Relaxed structures from a DFT study of these cases:
- the reaction Mo(CO)6 → Mo(CO)5* + CO* on bare W(110)
- Mo(CO)6 adsorbed on bare W(110)

They can include metastable forms and reference structures, such as a clean host or a free molecule. Learned potentials proposed many of the starting structures, and made any amorphous part.

A slab (C6MoO6W64), relaxed in r2SCAN+rVV10 with the first 32 atoms held:
77
Lattice="10.9511 0 0 -3.6504 10.3248 0 0 0 27.5" pbc="T T F"
W 0.913 1.291 6
W 3.65 1.291 6
W 6.388 1.291 6
W 9.126 1.291 6
W 0 3.872 6
W 2.738 3.872 6
W 5.476 3.872 6
W 8.213 3.872 6
W -0.913 6.453 6
W 1.825 6.453 6
W 4.563 6.453 6
W 7.301 6.453 6
W -1.825 9.034 6
W 0.913 9.034 6
W 3.65 9.034 6
W 6.388 9.034 6
W 0 0 8.235
W 2.738 0 8.235
W 5.476 0 8.235
W 8.213 0 8.235
W -0.913 2.581 8.235
W 1.825 2.581 8.235
W 4.563 2.581 8.235
W 7.301 2.581 8.235
W -1.825 5.162 8.235
W 0.913 5.162 8.235
W 3.65 5.162 8.235
W 6.388 5.162 8.235
W -2.738 7.744 8.235
W 0 7.744 8.235
W 2.738 7.744 8.235
W 5.476 7.744 8.235
W 0.892 1.271 10.441
W 6.399 9.06 10.441
W 3.64 1.286 10.485
W 6.374 1.306 10.49
W 9.107 1.304 10.479
W 2.711 3.848 10.451
W -0.002 3.859 10.476
W 5.477 3.87 10.495
W 8.194 3.88 10.49
W -0.891 6.427 10.477
W 1.83 6.45 10.539
W 4.577 6.486 10.451
W 7.301 6.464 10.485
W -1.806 9.02 10.472
W 0.944 9.023 10.477
W 3.662 9.04 10.476
W -0.001 0.001 12.587
W 1.769 2.536 12.632
W -0.913 2.593 12.623
W 3.713 5.12 12.586
W -1.818 5.174 12.621
W -2.715 7.752 12.605
W 5.499 7.812 12.632
W -0.913 10.3 12.605
W 1.817 10.316 12.62
W 4.552 10.321 12.623
W 4.552 2.53 12.74
W 7.238 2.626 12.658
W 6.434 5.19 12.741
W -0.038 7.77 12.7
W 0.916 5.109 12.823
W 2.788 7.759 12.823
C 2.571 4.015 14.028
C 4.385 6.554 14.028
C 1.097 6.983 14.32
O 2.991 2.745 14.351
O 5.719 6.589 14.354
O 0.122 7.663 14.799
Mo 2.679 5.855 15.124
C 4.104 4.818 16.233
C 1.227 5.085 16.373
C 2.976 7.471 16.372
O 4.875 4.256 16.85
O 0.418 4.649 17.045
O 3.154 8.371 17.047

A slab (C6MoO6W64), relaxed in r2SCAN+rVV10 with the first 32 atoms held:
77
Lattice="10.9511 0 0 -3.6504 10.3248 0 0 0 27.5" pbc="T T F"
W 0.913 1.291 6
W 3.65 1.291 6
W 6.388 1.291 6
W 9.126 1.291 6
W 0 3.872 6
W 2.738 3.872 6
W 5.476 3.872 6
W 8.213 3.872 6
W -0.913 6.453 6
W 1.825 6.453 6
W 4.563 6.453 6
W 7.301 6.453 6
W -1.825 9.034 6
W 0.913 9.034 6
W 3.65 9.034 6
W 6.388 9.034 6
W 0 0 8.235
W 2.738 0 8.235
W 5.476 0 8.235
W 8.213 0 8.235
W -0.913 2.581 8.235
W 1.825 2.581 8.235
W 4.563 2.581 8.235
W 7.301 2.581 8.235
W -1.825 5.162 8.235
W 0.913 5.162 8.235
W 3.65 5.162 8.235
W 6.388 5.162 8.235
W -2.738 7.744 8.235
W 0 7.744 8.235
W 2.738 7.744 8.235
W 5.476 7.744 8.235
W 0.92 1.313 10.447
W 0.892 9.019 10.448
W 3.67 1.275 10.487
W 6.394 1.265 10.481
W 9.126 1.298 10.513
W 0.013 3.905 10.455
W 2.752 3.874 10.468
W 5.506 3.857 10.511
W 8.235 3.886 10.486
W 4.573 6.43 10.469
W -0.919 6.475 10.467
W 1.827 6.451 10.472
W 7.306 6.455 10.52
W 3.623 9.018 10.46
W 6.379 9.042 10.493
W -1.852 9.053 10.5
W 2.75 0.035 12.625
W 1.862 2.598 12.622
W 4.495 2.613 12.643
W 3.681 5.14 12.64
W 0.917 5.181 12.609
W -0.052 7.749 12.615
W 2.705 7.717 12.59
W 0.019 0.116 12.704
W -0.794 2.655 12.654
W 6.354 5.15 12.685
W -1.818 5.189 12.703
W 5.421 7.68 12.673
W -2.729 7.755 12.696
W 4.523 10.211 12.674
W 7.25 2.458 12.774
W 1.799 10.273 12.757
C 5.923 9.477 14.026
C 8.787 3.331 14.05
C 6.722 1.035 14.201
O 7.822 4.314 14.224
O 7.137 8.874 14.26
O 5.735 0.385 14.762
Mo 8.875 1.284 14.976
C -0.239 1.374 15.822
C 4.689 10.104 16.231
O 0.778 1.412 16.347
C 8.078 2.482 16.397
O 4.324 9.278 16.927
O 7.625 3.145 17.206

A slab (C6MoO6W64), relaxed in r2SCAN+rVV10 with the first 32 atoms held:
77
Lattice="10.9511 0 0 -3.6504 10.3248 0 0 0 27.5" pbc="T T F"
W 0.913 1.291 6
W 3.65 1.291 6
W 6.388 1.291 6
W 9.126 1.291 6
W 0 3.872 6
W 2.738 3.872 6
W 5.476 3.872 6
W 8.213 3.872 6
W -0.913 6.453 6
W 1.825 6.453 6
W 4.563 6.453 6
W 7.301 6.453 6
W -1.825 9.034 6
W 0.913 9.034 6
W 3.65 9.034 6
W 6.388 9.034 6
W 0 0 8.235
W 2.738 0 8.235
W 5.476 0 8.235
W 8.213 0 8.235
W -0.913 2.581 8.235
W 1.825 2.581 8.235
W 4.563 2.581 8.235
W 7.301 2.581 8.235
W -1.825 5.162 8.235
W 0.913 5.162 8.235
W 3.65 5.162 8.235
W 6.388 5.162 8.235
W -2.738 7.744 8.235
W 0 7.744 8.235
W 2.738 7.744 8.235
W 5.476 7.744 8.235
W -0.935 6.412 10.419
W 0.945 1.265 10.494
W 3.65 1.287 10.519
W 6.403 1.308 10.451
W 9.14 1.293 10.478
W 0.003 3.831 10.465
W 2.713 3.858 10.462
W 5.45 3.888 10.491
W 8.201 3.872 10.467
W 1.816 6.462 10.468
W 4.545 6.473 10.494
W 7.273 6.465 10.485
W -1.802 9.017 10.495
W 0.92 9.041 10.482
W 6.408 9.05 10.458
W 3.67 9.051 10.476
W 8.231 0.008 12.61
W 4.584 2.64 12.626
W 7.292 2.586 12.622
W 10.029 2.562 12.601
W 0.856 5.134 12.629
W 9.085 5.145 12.607
W -0.089 7.627 12.648
W 8.211 7.724 12.637
W -3.59 10.31 12.624
W 5.554 0.041 12.692
W 6.419 5.126 12.653
W 3.664 5.194 12.716
W 2.704 7.832 12.701
W 2.79 0.006 12.771
W 1.888 2.564 12.785
W 5.47 7.784 12.753
C 1.012 8.696 13.948
C 4.109 6.656 14.13
C 1.624 4.296 14.356
O 0.72 9.952 14.41
O 5.132 7.267 14.707
O 1.764 3.168 14.882
Mo 1.955 6.476 14.96
C 0.185 6.42 15.964
C 2.562 8.05 16.08
C 2.907 5.34 16.31
O -0.798 6.368 16.543
O 2.947 8.925 16.702
O 3.449 4.678 17.065

A slab (C6MoO6W64), relaxed in r2SCAN+rVV10 with the first 32 atoms held:
77
Lattice="10.9511 0 0 -3.6504 10.3248 0 0 0 27.5" pbc="T T F"
W 0.913 1.291 6
W 3.65 1.291 6
W 6.388 1.291 6
W 9.126 1.291 6
W 0 3.872 6
W 2.738 3.872 6
W 5.476 3.872 6
W 8.213 3.872 6
W -0.913 6.453 6
W 1.825 6.453 6
W 4.563 6.453 6
W 7.301 6.453 6
W -1.825 9.034 6
W 0.913 9.034 6
W 3.65 9.034 6
W 6.388 9.034 6
W 0 0 8.235
W 2.738 0 8.235
W 5.476 0 8.235
W 8.213 0 8.235
W -0.913 2.581 8.235
W 1.825 2.581 8.235
W 4.563 2.581 8.235
W 7.301 2.581 8.235
W -1.825 5.162 8.235
W 0.913 5.162 8.235
W 3.65 5.162 8.235
W 6.388 5.162 8.235
W -2.738 7.744 8.235
W 0 7.744 8.235
W 2.738 7.744 8.235
W 5.476 7.744 8.235
W 0.919 1.312 10.446
W 4.534 6.434 10.442
W 3.663 1.282 10.469
W 6.416 1.279 10.483
W 9.146 1.291 10.471
W -0.007 3.886 10.48
W 2.734 3.858 10.46
W 5.461 3.867 10.473
W 8.213 3.873 10.479
W 1.832 6.442 10.491
W -0.927 6.466 10.479
W 7.294 6.455 10.484
W -1.838 9.04 10.491
W 0.921 9.018 10.467
W 3.652 9.039 10.515
W 6.385 9.046 10.487
W 2.756 0.015 12.603
W -0.901 2.566 12.63
W 1.826 2.58 12.597
W 4.566 2.602 12.622
W 7.329 2.582 12.621
W 6.425 5.138 12.62
W 0.879 5.173 12.613
W 9.109 5.204 12.646
W 5.486 7.632 12.639
W -0.008 7.768 12.624
W 0.01 0.065 12.655
W 5.42 0.059 12.687
W 3.652 5.122 12.716
W -2.712 7.758 12.749
W 2.716 7.756 12.743
W 8.237 0.002 12.824
C 6.234 8.994 14.021
C 3.668 6.72 14.335
O 7.56 9.124 14.354
C 3.116 10.048 14.403
O 5.67 0.224 14.791
O 3.62 5.518 14.769
Mo 4.455 8.56 15.169
C 5.447 7.079 16.185
C 5.471 9.87 16.37
C 2.894 8.414 16.494
O 5.965 6.224 16.729
O 9.739 0.261 17.004
O 2.007 8.359 17.205

A slab (C6MoO6W64), relaxed in r2SCAN+rVV10 with the first 32 atoms held:
77
Lattice="10.9511 0 0 -3.6504 10.3248 0 0 0 27.5" pbc="T T F"
W 0.913 1.291 6
W 3.65 1.291 6
W 6.388 1.291 6
W 9.126 1.291 6
W 0 3.872 6
W 2.738 3.872 6
W 5.476 3.872 6
W 8.213 3.872 6
W -0.913 6.453 6
W 1.825 6.453 6
W 4.563 6.453 6
W 7.301 6.453 6
W -1.825 9.034 6
W 0.913 9.034 6
W 3.65 9.034 6
W 6.388 9.034 6
W 0 0 8.235
W 2.738 0 8.235
W 5.476 0 8.235
W 8.213 0 8.235
W -0.913 2.581 8.235
W 1.825 2.581 8.235
W 4.563 2.581 8.235
W 7.301 2.581 8.235
W -1.825 5.162 8.235
W 0.913 5.162 8.235
W 3.65 5.162 8.235
W 6.388 5.162 8.235
W -2.738 7.744 8.235
W 0 7.744 8.235
W 2.738 7.744 8.235
W 5.476 7.744 8.235
W 3.612 1.262 10.428
W 7.318 6.479 10.448
W 0.908 1.264 10.465
W 6.376 1.304 10.49
W 9.101 1.303 10.482
W 0.007 3.847 10.456
W 2.736 3.874 10.497
W 5.483 3.889 10.474
W 8.201 3.885 10.508
W -0.879 6.429 10.498
W 1.846 6.443 10.501
W 4.575 6.467 10.471
W -1.828 9.013 10.464
W 0.897 9.029 10.492
W 3.652 9.037 10.471
W 6.379 9.044 10.473
W 5.513 0.01 12.594
W 8.191 0.042 12.636
W 4.528 2.49 12.626
W 10.022 2.609 12.62
W -1.764 5.175 12.618
W -2.722 7.748 12.608
W 5.473 7.754 12.626
W 7.265 10.321 12.604
W 2.701 0.013 12.748
W 1.756 2.559 12.667
W 3.744 5.21 12.731
W 6.404 5.238 12.668
W 2.78 7.732 12.697
W -0.037 7.815 12.664
W 7.315 2.617 12.762
W 0.982 5.151 12.789
C 5.172 3.939 13.967
C 1.253 6.583 14.086
C 2.966 1.613 14.257
O 6.494 3.984 14.366
O 1.426 7.72 14.599
O 2.979 0.435 14.779
Mo 3.116 3.642 14.882
C 1.318 3.482 15.843
C 3.41 5.453 15.824
C 4.164 2.754 16.368
O 0.332 3.382 16.413
O 3.589 6.405 16.43
O 4.782 2.207 17.154

A slab (C6MoO6W64), relaxed in r2SCAN+rVV10 with the first 32 atoms held:
77
Lattice="10.9511 0 0 -3.6504 10.3248 0 0 0 27.5" pbc="T T F"
W 0.913 1.291 6
W 3.65 1.291 6
W 6.388 1.291 6
W 9.126 1.291 6
W 0 3.872 6
W 2.738 3.872 6
W 5.475 3.872 6
W 8.213 3.872 6
W -0.913 6.453 6
W 1.825 6.453 6
W 4.563 6.453 6
W 7.301 6.453 6
W -1.825 9.034 6
W 0.913 9.034 6
W 3.65 9.034 6
W 6.388 9.034 6
W 0 0 8.235
W 2.738 0 8.235
W 5.476 0 8.235
W 8.213 0 8.235
W -0.913 2.581 8.235
W 1.825 2.581 8.235
W 4.563 2.581 8.235
W 7.301 2.581 8.235
W -1.825 5.162 8.235
W 0.913 5.162 8.235
W 3.65 5.162 8.235
W 6.388 5.162 8.235
W -2.738 7.744 8.235
W 0 7.744 8.235
W 2.738 7.744 8.235
W 5.475 7.744 8.235
W 0.906 1.295 10.47
W 3.658 1.263 10.463
W 6.369 1.284 10.471
W 9.111 1.302 10.5
W -0.017 3.891 10.495
W 2.746 3.858 10.469
W 5.472 3.874 10.494
W 8.214 3.893 10.47
W 1.849 6.436 10.492
W -0.898 6.462 10.453
W 4.579 6.451 10.468
W 7.329 6.455 10.463
W -1.828 9.036 10.477
W 0.909 9.017 10.453
W 3.627 9.044 10.495
W 6.382 9.039 10.47
W 10.94 0.008 12.647
W -0.88 2.538 12.642
W 1.825 2.555 12.619
W 0.919 5.142 12.637
W 6.369 5.238 12.65
W 0.012 7.733 12.599
W 2.759 7.744 12.638
W -2.728 7.757 12.602
W 5.499 7.753 12.618
W -0.921 10.312 12.602
W 4.615 10.309 12.643
W 4.486 2.576 12.651
W 7.335 2.556 12.745
W -1.825 5.179 12.765
W 3.643 5.168 12.81
W 1.808 10.32 12.764
C 5.893 1.642 14.146
C 7.71 4.239 14.152
C 2.645 5.876 14.411
O 5.739 0.466 14.733
O 8.772 4.765 14.736
Mo 5.695 3.718 14.821
O 2.175 6.207 15.436
C 3.871 3.234 15.637
C 5.524 5.594 15.646
O 2.886 2.967 16.155
O 5.442 6.61 16.165
C 6.663 3.037 16.497
O 7.232 2.637 17.396

A slab (C6MoO6W64), relaxed in r2SCAN+rVV10 with the first 32 atoms held:
77
Lattice="10.9511 0 0 -3.6504 10.3248 0 0 0 27.5" pbc="T T F"
W 0.913 1.291 6
W 3.65 1.291 6
W 6.388 1.291 6
W 9.126 1.291 6
W 0 3.872 6
W 2.738 3.872 6
W 5.476 3.872 6
W 8.213 3.872 6
W -0.913 6.453 6
W 1.825 6.453 6
W 4.563 6.453 6
W 7.301 6.453 6
W -1.825 9.034 6
W 0.913 9.034 6
W 3.65 9.034 6
W 6.388 9.034 6
W 0 0 8.235
W 2.738 0 8.235
W 5.476 0 8.235
W 8.213 0 8.235
W -0.913 2.581 8.235
W 1.825 2.581 8.235
W 4.563 2.581 8.235
W 7.301 2.581 8.235
W -1.825 5.162 8.235
W 0.913 5.162 8.235
W 3.65 5.162 8.235
W 6.388 5.162 8.235
W -2.738 7.744 8.235
W 0 7.744 8.235
W 2.738 7.744 8.235
W 5.476 7.744 8.235
W 6.362 1.259 10.444
W 8.234 3.907 10.443
W -0.893 6.476 10.443
W 0.897 9.009 10.443
W 0.884 1.302 10.49
W 3.639 1.267 10.462
W 9.121 1.294 10.501
W 2.756 3.848 10.482
W -0.004 3.887 10.501
W 5.475 3.872 10.512
W 1.86 6.429 10.49
W 4.591 6.443 10.482
W 7.319 6.472 10.462
W -1.844 9.047 10.476
W 3.634 9.033 10.501
W 6.368 9.057 10.49
W 1.807 2.565 12.63
W 7.311 2.574 12.56
W 0.96 5.161 12.629
W 0.006 7.74 12.586
W 2.755 7.7 12.627
W -2.735 7.769 12.614
W 5.484 7.764 12.63
W -0.935 10.314 12.613
W 10.878 0.051 12.663
W 4.492 2.503 12.718
W -0.899 2.614 12.745
W -1.809 5.23 12.654
W 6.437 5.256 12.718
W 1.767 10.286 12.655
W 4.536 10.3 12.746
W 3.698 5.127 12.807
C 6.082 1.564 13.991
C 7.851 4.074 13.993
O 6.595 0.345 14.368
O 9.17 3.994 14.368
C 2.706 5.805 14.423
Mo 5.849 3.608 14.815
O 2.232 6.122 15.449
C 4.057 3.152 15.702
C 5.659 5.448 15.699
O 3.09 2.916 16.266
O 5.545 6.439 16.26
C 6.928 2.851 16.372
O 7.57 2.401 17.197
